Relaxed structures from a DFT study of atomic F adsorbed on Rh(211)

They can include metastable forms and reference structures, such as a clean host or a free molecule. Learned potentials proposed many of the starting structures, and made any amorphous part.

A slab (FRh72), relaxed in rev-vdW-DF2 with the first 36 atoms held:
73
Lattice="10.4379 0 0 -2.0876 10.227 0 0 0 22.5" pbc="T T F"
Rh 9.394 0.852 6
Rh 7.307 2.557 6
Rh 5.219 4.261 6
Rh 3.131 5.966 6
Rh 1.044 7.67 6
Rh -1.044 9.375 6
Rh 3.479 0 6.778
Rh 1.392 1.704 6.778
Rh -0.696 3.409 6.778
Rh 7.654 5.114 6.778
Rh 5.567 6.818 6.778
Rh 3.479 8.523 6.778
Rh 5.915 0.852 7.556
Rh 3.827 2.557 7.556
Rh 1.74 4.261 7.556
Rh -0.348 5.966 7.556
Rh 8.002 7.67 7.556
Rh 5.915 9.375 7.556
Rh 0 0 8.334
Rh 8.35 1.704 8.334
Rh 6.263 3.409 8.334
Rh 4.175 5.114 8.334
Rh 2.088 6.818 8.334
Rh 0 8.523 8.334
Rh 2.436 0.852 9.112
Rh 0.348 2.557 9.112
Rh 8.698 4.261 9.112
Rh 6.611 5.966 9.112
Rh 4.523 7.67 9.112
Rh 2.436 9.375 9.112
Rh 6.959 0 9.89
Rh 4.871 1.704 9.89
Rh 2.783 3.409 9.89
Rh 0.696 5.114 9.89
Rh -1.392 6.818 9.89
Rh 6.959 8.523 9.89
Rh 9.382 0.838 10.655
Rh 7.293 2.542 10.655
Rh 5.21 4.242 10.656
Rh 3.122 5.954 10.65
Rh 1.027 7.658 10.656
Rh -1.056 9.359 10.655
Rh 1.371 1.68 11.394
Rh 9.722 3.384 11.394
Rh 7.641 5.09 11.395
Rh 5.549 6.793 11.397
Rh 3.458 8.5 11.397
Rh 1.372 10.209 11.395
Rh 5.908 0.857 12.178
Rh 3.806 2.572 12.208
Rh 1.74 4.261 12.171
Rh -0.328 5.948 12.208
Rh 8.008 7.665 12.178
Rh 5.914 9.374 12.179
Rh 8.347 1.702 13.04
Rh 6.267 3.412 13.04
Rh 4.178 5.114 13.027
Rh 2.087 6.821 13.027
Rh 0.002 8.528 13.04
Rh 8.349 10.223 13.04
Rh 2.427 0.845 13.692
Rh 0.326 2.53 13.682
Rh 8.693 4.251 13.692
Rh 6.602 5.959 13.691
Rh 4.52 7.666 13.694
Rh 2.431 9.365 13.691
Rh 4.841 1.659 14.414
Rh 2.776 3.362 14.449
Rh 0.651 5.096 14.449
Rh 9.008 6.78 14.414
Rh 6.93 8.475 14.414
Rh 4.83 10.189 14.414
F 1.854 4.402 16.023

A slab (FRh72), relaxed in rev-vdW-DF2 with the first 36 atoms held:
73
Lattice="10.4379 0 0 -2.0876 10.227 0 0 0 22.5" pbc="T T F"
Rh 9.394 0.852 6
Rh 7.307 2.557 6
Rh 5.219 4.261 6
Rh 3.131 5.966 6
Rh 1.044 7.67 6
Rh -1.044 9.375 6
Rh 3.479 0 6.778
Rh 1.392 1.704 6.778
Rh -0.696 3.409 6.778
Rh 7.654 5.114 6.778
Rh 5.567 6.818 6.778
Rh 3.479 8.523 6.778
Rh 5.915 0.852 7.556
Rh 3.827 2.557 7.556
Rh 1.74 4.261 7.556
Rh -0.348 5.966 7.556
Rh 8.002 7.67 7.556
Rh 5.915 9.375 7.556
Rh 0 0 8.334
Rh 8.35 1.704 8.334
Rh 6.263 3.409 8.334
Rh 4.175 5.114 8.334
Rh 2.088 6.818 8.334
Rh 0 8.523 8.334
Rh 2.436 0.852 9.112
Rh 0.348 2.557 9.112
Rh 8.698 4.261 9.112
Rh 6.611 5.966 9.112
Rh 4.523 7.67 9.112
Rh 2.436 9.375 9.112
Rh 6.959 0 9.89
Rh 4.871 1.704 9.89
Rh 2.783 3.409 9.89
Rh 0.696 5.114 9.89
Rh -1.392 6.818 9.89
Rh 6.959 8.523 9.89
Rh 9.377 0.839 10.656
Rh 7.295 2.541 10.655
Rh 5.207 4.246 10.655
Rh 3.119 5.95 10.655
Rh 1.036 7.65 10.656
Rh -1.053 9.363 10.65
Rh 1.371 1.681 11.397
Rh 9.722 3.39 11.395
Rh 7.634 5.089 11.395
Rh 5.548 6.792 11.395
Rh 3.465 8.498 11.395
Rh 1.374 10.201 11.397
Rh 5.921 0.845 12.178
Rh 3.827 2.555 12.179
Rh 1.733 4.264 12.178
Rh -0.369 5.98 12.209
Rh 8.001 7.669 12.171
Rh 5.934 9.357 12.209
Rh 0 0.002 13.025
Rh 8.352 1.709 13.04
Rh 6.261 3.404 13.039
Rh 4.171 5.111 13.039
Rh 2.091 6.819 13.04
Rh 0.003 8.523 13.025
Rh 2.432 0.847 13.694
Rh 0.344 2.546 13.692
Rh 8.689 4.251 13.692
Rh 6.587 5.936 13.684
Rh 4.517 7.659 13.692
Rh 2.427 9.368 13.691
Rh 4.842 1.657 14.415
Rh 2.744 3.37 14.414
Rh 0.667 5.066 14.414
Rh 9.038 6.77 14.447
Rh 6.915 8.503 14.448
Rh 4.832 10.188 14.415
F 8.117 7.809 16.024

A slab (FRh72), relaxed in rev-vdW-DF2 with the first 36 atoms held:
73
Lattice="10.4379 0 0 -2.0876 10.227 0 0 0 22.5" pbc="T T F"
Rh 9.394 0.852 6
Rh 7.307 2.557 6
Rh 5.219 4.261 6
Rh 3.131 5.966 6
Rh 1.044 7.67 6
Rh -1.044 9.375 6
Rh 3.479 0 6.778
Rh 1.392 1.704 6.778
Rh -0.696 3.409 6.778
Rh 7.654 5.114 6.778
Rh 5.567 6.818 6.778
Rh 3.479 8.523 6.778
Rh 5.915 0.852 7.556
Rh 3.827 2.557 7.556
Rh 1.74 4.261 7.556
Rh -0.348 5.966 7.556
Rh 8.002 7.67 7.556
Rh 5.915 9.375 7.556
Rh 0 0 8.334
Rh 8.35 1.704 8.334
Rh 6.263 3.409 8.334
Rh 4.175 5.114 8.334
Rh 2.088 6.818 8.334
Rh 0 8.523 8.334
Rh 2.436 0.852 9.112
Rh 0.348 2.557 9.112
Rh 8.698 4.261 9.112
Rh 6.611 5.966 9.112
Rh 4.523 7.67 9.112
Rh 2.436 9.375 9.112
Rh 6.959 0 9.89
Rh 4.871 1.704 9.89
Rh 2.783 3.409 9.89
Rh 0.696 5.114 9.89
Rh -1.392 6.818 9.89
Rh 6.959 8.523 9.89
Rh 9.383 0.838 10.655
Rh 7.295 2.543 10.655
Rh 5.211 4.249 10.655
Rh 3.122 5.956 10.659
Rh 1.036 7.659 10.659
Rh -1.055 9.365 10.655
Rh 1.353 1.693 11.431
Rh 9.723 3.386 11.398
Rh 7.651 5.074 11.43
Rh 5.547 6.793 11.392
Rh 3.463 8.503 11.389
Rh 1.371 10.203 11.392
Rh 5.91 0.846 12.176
Rh 3.825 2.554 12.174
Rh 1.74 4.263 12.173
Rh -0.346 5.967 12.173
Rh 8 7.667 12.174
Rh 5.909 9.368 12.176
Rh 8.337 1.688 13.019
Rh 6.254 3.404 13.04
Rh 4.173 5.113 13.038
Rh 0 8.52 13.038
Rh 8.346 10.218 13.04
Rh 2.072 6.799 13.063
Rh 2.436 0.833 13.694
Rh 0.356 2.52 13.707
Rh 8.66 4.262 13.706
Rh 6.591 5.962 13.694
Rh 4.505 7.652 13.691
Rh 2.421 9.354 13.691
Rh 4.843 1.655 14.411
Rh 2.791 3.362 14.41
Rh 0.697 5.115 14.414
Rh 8.998 6.815 14.41
Rh 6.916 8.486 14.411
Rh 4.828 10.174 14.412
F -0.508 3.626 15.522
